Relaxed point defects in BiAlO3 (R3c)

Each is one defect in a periodic cell, named by the atoms that it adds and removes. Nearby atoms may have rearranged, and its site needn't be the most stable one. Unless it was free, the lattice is the bulk crystal's, which may come from another functional.

One interstitial Ga atom (Al16Bi16GaO48, charge +3), loosely relaxed in r2SCAN:
81
Lattice="-5.3726 -9.3057 0 -10.7453 0 0 -5.3726 -3.1019 -8.9046" pbc="T T T"
Bi -13.541 -7.785 -8.859
Al -18.835 -10.884 -8.119
Al -13.44 -10.873 -8.127
Al -16.18 -6.2 -8.111
Al -10.77 -6.212 -8.013
O -14.992 -11.485 -7.203
O -9.637 -11.475 -7.156
O -6.943 -6.808 -7.157
O -15.979 -4.615 -7.187
O -13.345 -9.269 -7.124
O -9.516 -7.263 -7.12
O -14.883 -7.165 -7.118
O -12.259 -6.848 -7.058
O -10.609 -4.623 -7.097
O -6.869 -2.56 -7.119
O -18.608 -9.371 -7.018
O -12.256 -2.578 -7.038
Bi -15.863 -9.254 -6.806
Bi -10.687 -9.247 -6.683
Bi -13.335 -4.693 -6.666
Bi -8.071 -4.578 -6.684
Al -5.464 -3.158 -5.999
Al -8.08 -7.646 -5.912
Al -10.755 -3.141 -5.877
Al -13.398 -7.757 -5.809
O -16.278 -10.796 -4.959
Bi -18.394 -10.39 -5.044
O -14.72 -8.742 -4.9
O -9.35 -8.719 -4.921
O -11.953 -8.48 -4.889
O -17.384 -8.441 -4.93
O -13.673 -6.188 -4.854
O -8.337 -6.139 -4.888
O -12.038 -4.139 -4.872
O -6.682 -4.124 -4.934
O -14.754 -3.846 -4.932
O -9.258 -3.673 -4.922
O -10.887 -10.931 -4.819
Bi -13.442 -10.816 -4.416
Bi -10.7 -6.204 -4.409
Bi -16.054 -6.135 -4.418
Ga -4.113 -2.421 -3.751
Al -8.119 -4.661 -3.687
Al -16.09 -9.275 -3.608
Al -10.798 -9.258 -3.593
Al -13.386 -4.754 -3.61
O -6.904 -9.911 -2.729
O -15.963 -7.709 -2.672
O -10.509 -7.706 -2.653
O -4.191 -5.341 -2.662
O -9.609 -5.227 -2.7
O -13.415 -3.117 -2.692
O -7.904 -3.071 -2.666
O -9.501 -1.024 -2.693
O -12.289 -9.924 -2.643
O -12.177 -5.686 -2.605
O -6.773 -5.512 -2.634
O -4.182 -0.951 -2.618
Bi -8.024 -7.817 -2.22
Bi -13.404 -7.711 -2.18
Bi -10.756 -3.086 -2.224
Bi -5.791 -3.407 -2.024
Al -2.753 -1.562 -1.464
Al -5.36 -6.31 -1.375
Al -10.753 -6.209 -1.398
Al -8.13 -1.526 -1.396
O -8.371 -9.255 -0.502
O -9.435 -2.525 -0.491
O -12.056 -2.244 -0.507
O -13.718 -9.278 -0.421
O -11.987 -7.283 -0.421
O -6.656 -7.258 -0.444
O -14.601 -6.826 -0.435
O -9.248 -6.768 -0.439
O -10.981 -4.619 -0.428
O -4.014 -2.589 -0.389
O -6.695 -2.263 -0.386
O -5.646 -4.714 -0.347
Bi -2.71 -4.473 -0.07
Bi -10.719 -0.033 -0.022
Bi -5.363 -0.017 -0.023

One interstitial Ga atom (Al16Bi16GaO48, charge +1), loosely relaxed in r2SCAN:
81
Lattice="-5.3726 -9.3057 0 -10.7453 0 0 -5.3726 -3.1019 -8.9046" pbc="T T T"
Bi -13.514 -7.774 -8.901
Al -18.76 -10.895 -8.215
Al -13.454 -10.88 -8.116
Al -10.778 -6.171 -8.145
Al -16.169 -6.213 -8.034
O -20.204 -11.737 -7.241
O -14.933 -11.525 -7.174
O -12.23 -6.915 -7.177
O -12.159 -2.599 -7.175
O -18.49 -9.314 -7.073
O -13.348 -9.289 -7.094
Bi -11.013 -9.048 -7.07
O -9.505 -7.278 -7.134
O -14.865 -7.177 -7.076
O -6.924 -6.833 -7.133
O -15.953 -4.674 -7.081
O -10.521 -4.666 -7.078
O -6.786 -2.548 -7.079
Bi -16.106 -9.239 -6.65
Bi -8.154 -4.617 -6.69
Bi -13.582 -4.545 -6.693
Al -10.718 -3.126 -5.948
Al -13.451 -7.719 -5.828
Al -8.03 -7.634 -5.83
Al -5.509 -3.226 -5.846
Bi -8.936 -10.411 -5.419
O -11.871 -8.392 -4.962
O -8.346 -6.062 -4.96
O -16.26 -10.795 -4.93
O -17.255 -8.291 -4.888
O -13.526 -6.128 -4.894
O -6.668 -4.193 -4.857
O -14.695 -3.804 -4.924
O -9.238 -3.66 -4.915
O -14.669 -8.698 -4.808
O -12.028 -3.901 -4.81
O -5.671 -1.708 -4.657
Bi -13.482 -10.854 -4.451
O -9.209 -8.405 -4.549
Bi -10.781 -6.244 -4.418
Bi -5.39 -6.157 -4.427
Ga -12.476 -2.12 -4.022
Al -16.088 -9.256 -3.605
Al -10.837 -9.266 -3.557
Al -13.462 -4.698 -3.615
Al -8.061 -4.669 -3.646
O -17.569 -10.008 -2.694
O -12.329 -9.855 -2.689
O -6.827 -5.756 -2.698
O -9.548 -5.269 -2.666
O -4.204 -5.306 -2.674
O -7.829 -3.072 -2.661
O -9.49 -1.045 -2.671
O -15.876 -7.758 -2.558
O -10.595 -7.678 -2.617
O -12.159 -5.612 -2.629
O -13.28 -3.115 -2.598
O -4.223 -0.928 -2.51
Bi -8.165 -7.844 -2.321
Bi -5.34 -2.967 -2.297
Bi -13.501 -7.718 -2.245
Bi -10.577 -3.171 -2.097
Al -10.764 -6.22 -1.39
Al -5.411 -6.205 -1.416
Al -2.697 -1.569 -1.416
Al -8.04 -1.511 -1.431
O -13.668 -9.215 -0.54
O -9.24 -6.858 -0.477
O -5.631 -4.607 -0.459
O -6.523 -2.096 -0.481
O -8.186 -9.283 -0.441
O -11.994 -7.21 -0.421
O -14.605 -6.749 -0.396
O -10.885 -4.629 -0.39
O -3.917 -2.582 -0.389
O -9.269 -2.549 -0.406
O -11.915 -2.205 -0.441
O -6.579 -7.189 -0.314
Bi -10.751 -9.274 -0.043
Bi -5.491 -9.304 -0.029
Bi -2.728 -4.604 -0.022

One interstitial Ga atom (Al16Bi16GaO48, charge -1), loosely relaxed in r2SCAN:
81
Lattice="-5.3726 -9.3057 0 -10.7453 0 0 -5.3726 -3.1019 -8.9046" pbc="T T T"
Al -18.781 -10.877 -8.226
Al -13.431 -10.844 -8.119
Al -10.763 -6.18 -8.113
Al -16.182 -6.189 -8.01
O -20.316 -11.725 -7.339
O -14.979 -11.558 -7.219
Bi -16.134 -9.434 -7.177
O -12.256 -6.948 -7.234
O -6.826 -2.652 -7.159
O -18.503 -9.23 -7.053
O -14.88 -7.316 -7.141
O -9.558 -7.286 -7.064
O -6.959 -6.747 -7.1
O -10.603 -4.748 -6.887
O -12.306 -2.47 -6.949
O -13.263 -9.429 -6.839
Bi -10.946 -9.217 -6.82
O -15.9 -4.807 -6.84
Bi -13.609 -4.574 -6.829
Bi -8.229 -4.649 -6.801
Al -10.775 -3.083 -5.971
Al -13.473 -7.75 -5.863
Al -8.05 -7.684 -5.872
Al -5.505 -3.163 -5.919
Bi -8.569 -10.675 -5.276
O -13.616 -6.09 -5.005
O -8.323 -6.081 -4.966
O -11.058 -10.825 -4.893
O -16.145 -10.718 -4.933
O -11.854 -8.264 -4.902
O -9.277 -3.667 -4.851
O -14.66 -3.634 -4.912
O -6.612 -4.118 -4.788
O -11.998 -4.018 -4.75
O -6.628 -8.2 -4.678
O -14.565 -8.596 -4.581
Bi -5.43 -6.096 -4.628
Bi -10.81 -6.033 -4.611
Bi -13.582 -10.799 -4.524
O -9.234 -8.539 -4.533
Al -16.112 -9.227 -3.677
Al -8.044 -4.674 -3.681
Ga -12.136 -2.297 -3.671
Al -10.813 -9.275 -3.622
Al -13.489 -4.696 -3.647
O -14.967 -5.414 -2.801
O -9.568 -5.442 -2.753
O -12.323 -9.88 -2.748
Bi -8.075 -7.855 -2.655
O -12.189 -5.707 -2.662
O -6.808 -5.742 -2.701
O -6.876 -9.89 -2.596
O -7.775 -3.112 -2.6
O -9.491 -1.067 -2.59
O -15.892 -7.857 -2.396
Bi -13.585 -7.752 -2.417
O -13.475 -3.211 -2.413
Bi -5.376 -3.089 -2.391
O -4.285 -1.013 -2.448
O -10.559 -7.88 -2.35
Bi -10.337 -3.224 -2.068
Al -10.775 -6.24 -1.433
Al -5.389 -6.192 -1.432
Al -2.694 -1.561 -1.358
Al -7.978 -1.476 -1.405
O -13.545 -9.149 -0.572
O -5.471 -4.519 -0.568
O -8.275 -9.17 -0.501
O -6.437 -2.099 -0.516
Bi -10.612 -9.273 -0.431
O -14.539 -6.72 -0.442
O -11.852 -2.114 -0.389
O -11.093 -4.673 -0.312
Bi -5.481 -9.2 -0.221
O -11.854 -7.164 -0.2
O -6.523 -7.085 -0.199
O -9.282 -6.637 -0.233
Bi -2.749 -4.577 -0.07
Bi -8.152 -4.536 -0.116
O -3.821 -2.397 -0.11
O -9.083 -2.319 -0.044

One interstitial Ga atom (Al16Bi16GaO48, atomic moments summing to 0.9 μB), loosely relaxed in r2SCAN:
81
Lattice="-5.3726 -9.3057 0 -10.7453 0 0 -5.3726 -3.1019 -8.9046" pbc="T T T"
Al -18.765 -10.895 -8.228
Al -13.443 -10.859 -8.11
Al -10.752 -6.174 -8.116
Al -16.168 -6.196 -8.03
O -20.305 -11.716 -7.325
O -14.995 -11.552 -7.207
Bi -16.112 -9.46 -7.15
O -12.205 -7.017 -7.235
O -14.844 -7.292 -7.127
O -9.521 -7.297 -7.081
O -6.932 -6.77 -7.108
O -6.835 -2.649 -7.145
O -18.473 -9.232 -7.026
O -12.303 -2.507 -6.961
O -13.284 -9.415 -6.851
Bi -10.988 -9.168 -6.877
O -15.902 -4.772 -6.915
O -10.603 -4.764 -6.879
Bi -8.241 -4.655 -6.788
Bi -13.618 -4.532 -6.793
Al -10.775 -3.098 -5.97
Al -8.027 -7.667 -5.861
Al -5.52 -3.174 -5.915
Al -13.473 -7.745 -5.832
Bi -8.687 -10.596 -5.366
O -13.524 -6.074 -5.004
O -8.326 -6.073 -4.962
O -14.646 -3.683 -4.952
O -16.184 -10.719 -4.919
O -11.847 -8.275 -4.89
O -9.264 -3.656 -4.865
O -11.042 -10.865 -4.842
O -6.62 -4.132 -4.799
O -6.615 -8.175 -4.66
O -11.976 -3.968 -4.706
O -14.572 -8.585 -4.578
Bi -5.437 -6.093 -4.597
Bi -10.839 -6.047 -4.569
Bi -13.579 -10.795 -4.527
O -9.231 -8.526 -4.512
Ga -12.287 -2.199 -3.787
Al -16.106 -9.215 -3.664
Al -8.056 -4.672 -3.668
Al -10.828 -9.276 -3.605
Al -13.469 -4.697 -3.628
O -14.939 -5.423 -2.792
O -12.326 -9.901 -2.734
Bi -8.056 -7.847 -2.656
O -6.781 -5.745 -2.716
O -9.545 -5.412 -2.71
O -6.885 -9.901 -2.615
O -12.167 -5.701 -2.647
O -7.821 -3.123 -2.592
O -9.498 -1.061 -2.613
O -13.418 -3.182 -2.459
O -15.883 -7.856 -2.38
Bi -13.597 -7.749 -2.401
Bi -5.408 -3.07 -2.376
O -4.295 -1.013 -2.427
O -10.555 -7.869 -2.341
Bi -10.411 -3.173 -2.11
Al -10.752 -6.221 -1.414
Al -5.373 -6.198 -1.427
Al -2.701 -1.564 -1.357
Al -7.992 -1.498 -1.414
O -13.547 -9.177 -0.558
O -5.437 -4.536 -0.558
O -8.279 -9.181 -0.488
O -6.455 -2.122 -0.51
Bi -10.618 -9.268 -0.439
O -14.524 -6.724 -0.423
O -10.976 -4.618 -0.361
O -11.858 -2.118 -0.418
Bi -5.504 -9.197 -0.184
O -11.847 -7.143 -0.179
O -6.531 -7.08 -0.196
O -9.278 -6.665 -0.222
O -9.167 -2.453 -0.218
Bi -8.134 -4.595 -0.056
Bi -2.761 -4.578 -0.054
O -3.828 -2.431 -0.138

One interstitial Ga atom (Al16Bi16GaO48, charge +2, atomic moments summing to 0.9 μB), loosely relaxed in r2SCAN:
81
Lattice="-5.3726 -9.3057 0 -10.7453 0 0 -5.3726 -3.1019 -8.9046" pbc="T T T"
Bi -18.722 -7.817 -8.867
Al -18.783 -10.892 -8.119
Al -13.414 -10.856 -8.119
Al -16.102 -6.187 -8.128
Al -10.747 -6.206 -8.014
O -20.247 -11.544 -7.187
O -14.851 -7.263 -7.204
O -6.865 -6.853 -7.169
O -12.12 -2.551 -7.153
O -6.741 -2.602 -7.188
O -18.607 -9.282 -7.123
O -13.118 -9.291 -7.092
O -12.254 -6.815 -7.132
O -15.846 -4.672 -7.097
O -10.498 -4.595 -7.108
O -14.83 -11.411 -7.011
O -9.496 -7.199 -7.033
Bi -16.234 -9.187 -6.788
Bi -10.761 -9.215 -6.704
Bi -13.487 -4.671 -6.7
Bi -8.138 -4.651 -6.735
Al -5.308 -3.142 -6
Al -13.416 -7.739 -5.91
Al -10.821 -3.152 -5.915
Al -8.088 -7.735 -5.828
O -10.836 -10.836 -4.96
O -14.734 -8.702 -4.968
O -13.685 -6.16 -4.97
O -16.247 -10.814 -4.921
Bi -14.008 -10.765 -4.914
O -17.305 -8.366 -4.939
O -11.892 -8.335 -4.915
O -8.207 -6.114 -4.912
O -12.012 -4.135 -4.906
O -14.598 -3.708 -4.907
O -9.294 -3.735 -4.917
O -9.292 -8.749 -4.837
O -6.609 -3.975 -4.843
Bi -8.167 -10.843 -4.418
Bi -10.767 -6.187 -4.444
Bi -5.417 -6.215 -4.438
Al -13.382 -4.705 -3.716
Al -16.192 -9.276 -3.625
Al -10.718 -9.238 -3.637
Al -8.107 -4.706 -3.631
Ga -6.453 -2.454 -3.624
O -12.152 -10.046 -2.741
O -6.885 -9.921 -2.689
O -15.906 -7.719 -2.703
O -12.168 -5.712 -2.725
O -6.773 -5.646 -2.659
O -14.869 -5.401 -2.725
O -9.583 -5.285 -2.681
O -7.938 -3.122 -2.651
O -9.49 -0.98 -2.728
O -4.064 -1.004 -2.656
O -10.517 -7.73 -2.615
O -13.225 -3.106 -2.647
Bi -13.453 -7.738 -2.237
Bi -8.125 -7.727 -2.2
Bi -10.692 -3.048 -2.229
Bi -4.771 -3.362 -1.974
Al -8.015 -1.585 -1.472
Al -5.388 -6.283 -1.408
Al -10.754 -6.201 -1.42
Al -2.595 -1.456 -1.36
O -13.491 -9.296 -0.514
O -8.301 -9.189 -0.461
O -14.623 -6.921 -0.491
O -11.031 -4.579 -0.486
O -9.275 -2.572 -0.468
O -11.843 -2.079 -0.461
O -6.62 -7.243 -0.446
O -12.027 -7.141 -0.435
O -9.223 -6.732 -0.43
O -6.472 -2.174 -0.427
O -5.54 -4.715 -0.327
O -3.765 -2.421 -0.196
Bi -5.509 -0.114 -0.073
Bi -5.356 -9.251 -0.039
Bi -8.04 -4.636 -0.041
